Relaxed surfaces of In2TeSe (P-6m2)

Miller indices refer to the conventional cell with roughly a = 4.3 Å, c = 18.5 Å. A slab's termination, or an adsorbate's site, needn't be the most stable one. Unless it was free, the lattice is the bulk crystal's, which may come from another functional.

A (0001) slab (4 In, 2 Se and 2 Te atoms), relaxed in r2SCAN+rVV10 with the first 4 atoms held:
8
Lattice="4.1694 0 0 -2.0847 3.6108 0 0 0 28.3865" pbc="T T F"
In 0 0 11.396
Te 2.085 1.204 12.853
Se 0 0 16.055
In 0 2.407 17.239
Te 2.085 1.204 7.171
In 0 0 8.626
In 0 2.407 20.033
Se 0 0 21.215
